Relaxed surfaces of YC2 (I4/mmm)

Miller indices refer to the conventional cell with roughly a = 3.7 Å, c = 6.2 Å. A slab's termination, or an adsorbate's site, needn't be the most stable one. Unless it was free, the lattice is the bulk crystal's, which may come from another functional.

A (110) slab (6 C and 3 Y atoms), relaxed in RPBE:
9
Lattice="4.0731 0 0 -0.6824 4.0155 0 0 0 20.5555" pbc="T T F"
C 2.189 1.591 7.565
C 1.202 2.425 7.565
Y 0 0 7.836
C 3.564 0.43 10.278
Y 1.695 2.008 10.278
C -0.173 3.585 10.278
Y 0 0 12.72
C 2.189 1.591 12.99
C 1.202 2.425 12.99

A (110) slab with H added as an adsorbate (12 C, 1 H and 6 Y atoms), relaxed in RPBE with the first 12 atoms held:
19
Lattice="3.3907 4.0155 0 -4.7555 4.0155 0 0 0 20.5555" pbc="T T F"
C -1.884 1.591 6.315
C -2.871 2.425 6.315
C 1.202 2.425 6.315
C -2.567 5.606 6.315
Y 0 0 6.586
Y -0.682 4.015 6.586
C -0.509 0.43 9.028
Y -2.378 2.008 9.028
Y 1.695 2.008 9.028
C -4.246 3.585 9.028
C -0.173 3.585 9.028
C -1.192 4.446 9.028
C -2.573 2.387 11.55
C -2.865 5.644 11.55
Y -0.806 4.27 11.632
Y -1.242 7.776 11.632
C -1.654 1.498 11.682
C 0.971 2.517 11.682
H -1.024 6.023 13.026

A (110) slab with H added as an adsorbate (12 C, 1 H and 6 Y atoms), relaxed in RPBE with the first 12 atoms held:
19
Lattice="3.3907 4.0155 0 -4.7555 4.0155 0 0 0 20.5555" pbc="T T F"
C -1.884 1.591 6.315
C -2.871 2.425 6.315
C 1.202 2.425 6.315
C -2.567 5.606 6.315
Y 0 0 6.586
Y -0.682 4.015 6.586
C -0.509 0.43 9.028
Y -2.378 2.008 9.028
Y 1.695 2.008 9.028
C -4.246 3.585 9.028
C -0.173 3.585 9.028
C -1.192 4.446 9.028
Y -1.041 7.711 11.413
C -2.479 2.123 11.523
Y -0.519 3.983 11.519
C 1.266 2.242 11.679
C -2.461 5.484 11.753
C 0.998 5.525 12.717
H -1.795 1.844 13.595

A (110) slab (12 C and 6 Y atoms), relaxed in RPBE with the first 12 atoms held:
18
Lattice="3.3907 4.0155 0 -4.7555 4.0155 0 0 0 20.5555" pbc="T T F"
C -1.884 1.591 6.315
C -2.871 2.425 6.315
C 1.202 2.425 6.315
C -2.567 5.606 6.315
Y 0 0 6.586
Y -0.682 4.015 6.586
C -0.509 0.43 9.028
Y -2.378 2.008 9.028
Y 1.695 2.008 9.028
C -4.246 3.585 9.028
C -0.173 3.585 9.028
C -1.192 4.446 9.028
Y -0.676 4.009 11.466
Y -1.363 8.028 11.467
C 1.207 2.419 11.728
C -2.561 5.601 11.734
C 1.508 5.604 11.736
C 0.52 6.438 11.732

A (110) slab with C added as an adsorbate (13 C and 6 Y atoms), relaxed in RPBE with the first 12 atoms held:
19
Lattice="3.3907 4.0155 0 -4.7555 4.0155 0 0 0 20.5555" pbc="T T F"
C -1.884 1.591 6.315
C -2.871 2.425 6.315
C 1.202 2.425 6.315
C -2.567 5.606 6.315
Y 0 0 6.586
Y -0.682 4.015 6.586
C -0.509 0.43 9.028
Y -2.378 2.008 9.028
Y 1.695 2.008 9.028
C -4.246 3.585 9.028
C -0.173 3.585 9.028
C -1.192 4.446 9.028
Y -0.451 3.842 11.454
Y 3.158 4.192 11.45
C 1.4 2.34 11.638
C 1.308 5.693 11.637
C -2.605 2.769 12.171
C -2.837 5.263 12.17
C -2.715 4.017 12.684

A (110) slab with C added as an adsorbate (13 C and 6 Y atoms), relaxed in RPBE with the first 12 atoms held:
19
Lattice="3.3907 4.0155 0 -4.7555 4.0155 0 0 0 20.5555" pbc="T T F"
C -1.884 1.591 6.315
C -2.871 2.425 6.315
C 1.202 2.425 6.315
C -2.567 5.606 6.315
Y 0 0 6.586
Y -0.682 4.015 6.586
C -0.509 0.43 9.028
Y -2.378 2.008 9.028
Y 1.695 2.008 9.028
C -4.246 3.585 9.028
C -0.173 3.585 9.028
C -1.192 4.446 9.028
C 1.502 2.171 11.506
C -1.693 1.429 11.64
C -2.668 2.253 11.561
Y -0.346 3.731 11.645
Y -4.567 3.857 11.591
C -2.449 5.507 12.41
C -1.681 4.859 13.227

A (110) slab with N added as an adsorbate (12 C, 1 N and 6 Y atoms), relaxed in RPBE with the first 12 atoms held:
19
Lattice="3.3907 4.0155 0 -4.7555 4.0155 0 0 0 20.5555" pbc="T T F"
C -1.884 1.591 6.315
C -2.871 2.425 6.315
C 1.202 2.425 6.315
C -2.567 5.606 6.315
Y 0 0 6.586
Y -0.682 4.015 6.586
C -0.509 0.43 9.028
Y -2.378 2.008 9.028
Y 1.695 2.008 9.028
C -4.246 3.585 9.028
C -0.173 3.585 9.028
C -1.192 4.446 9.028
Y -0.459 3.868 11.473
Y 3.167 4.163 11.473
C 1.337 2.339 11.609
C 1.372 5.692 11.609
C -2.773 2.772 11.716
C -2.665 5.259 11.716
N -2.719 4.015 12.384

A (110) slab with N added as an adsorbate (12 C, 1 N and 6 Y atoms), relaxed in RPBE with the first 12 atoms held:
19
Lattice="3.3907 4.0155 0 -4.7555 4.0155 0 0 0 20.5555" pbc="T T F"
C -1.884 1.591 6.315
C -2.871 2.425 6.315
C 1.202 2.425 6.315
C -2.567 5.606 6.315
Y 0 0 6.586
Y -0.682 4.015 6.586
C -0.509 0.43 9.028
Y -2.378 2.008 9.028
Y 1.695 2.008 9.028
C -4.246 3.585 9.028
C -0.173 3.585 9.028
C -1.192 4.446 9.028
C 1.55 2.129 11.463
Y -0.356 3.739 11.532
Y -4.626 3.989 11.528
C -1.777 1.508 11.729
C 0.618 6.338 11.663
C -2.297 5.241 12.239
N -3.358 5.521 12.983

A (110) slab with N added as an adsorbate (12 C, 1 N and 6 Y atoms), relaxed in RPBE with the first 12 atoms held:
19
Lattice="3.3907 4.0155 0 -4.7555 4.0155 0 0 0 20.5555" pbc="T T F"
C -1.884 1.591 6.315
C -2.871 2.425 6.315
C 1.202 2.425 6.315
C -2.567 5.606 6.315
Y 0 0 6.586
Y -0.682 4.015 6.586
C -0.509 0.43 9.028
Y -2.378 2.008 9.028
Y 1.695 2.008 9.028
C -4.246 3.585 9.028
C -0.173 3.585 9.028
C -1.192 4.446 9.028
Y -0.619 3.962 11.455
C -2.613 2.207 11.563
C 1.282 2.349 11.601
Y -1.066 7.773 11.563
C -2.494 5.54 11.683
C 1.587 5.532 12.399
N 2.336 4.886 13.127

A (110) slab with OH added as an adsorbate (12 C, 1 H, 1 O and 6 Y atoms), relaxed in RPBE with the first 12 atoms held:
20
Lattice="3.3907 4.0155 0 -4.7555 4.0155 0 0 0 20.5555" pbc="T T F"
C -1.884 1.591 6.315
C -2.871 2.425 6.315
C 1.202 2.425 6.315
C -2.567 5.606 6.315
Y 0 0 6.586
Y -0.682 4.015 6.586
C -0.509 0.43 9.028
Y -2.378 2.008 9.028
Y 1.695 2.008 9.028
C -4.246 3.585 9.028
C -0.173 3.585 9.028
C -1.192 4.446 9.028
Y -0.001 0.004 11.487
C -1.889 1.597 11.689
C -2.87 2.425 11.688
C 1.203 2.426 11.657
C -2.571 5.612 11.658
Y -0.684 4.019 12.077
O -0.685 4.018 14.095
H -0.694 4.014 15.057

A (110) slab with OH added as an adsorbate (12 C, 1 H, 1 O and 6 Y atoms), relaxed in RPBE with the first 12 atoms held:
20
Lattice="3.3907 4.0155 0 -4.7555 4.0155 0 0 0 20.5555" pbc="T T F"
C -1.884 1.591 6.315
C -2.871 2.425 6.315
C 1.202 2.425 6.315
C -2.567 5.606 6.315
Y 0 0 6.586
Y -0.682 4.015 6.586
C -0.509 0.43 9.028
Y -2.378 2.008 9.028
Y 1.695 2.008 9.028
C -4.246 3.585 9.028
C -0.173 3.585 9.028
C -1.192 4.446 9.028
C -2.528 2.405 11.52
C -2.899 5.654 11.508
C -1.628 1.505 11.703
C 0.959 2.537 11.702
Y -0.808 4.305 11.68
Y -1.248 7.753 11.697
O -1.042 6 13.339
H -0.205 6.092 13.824
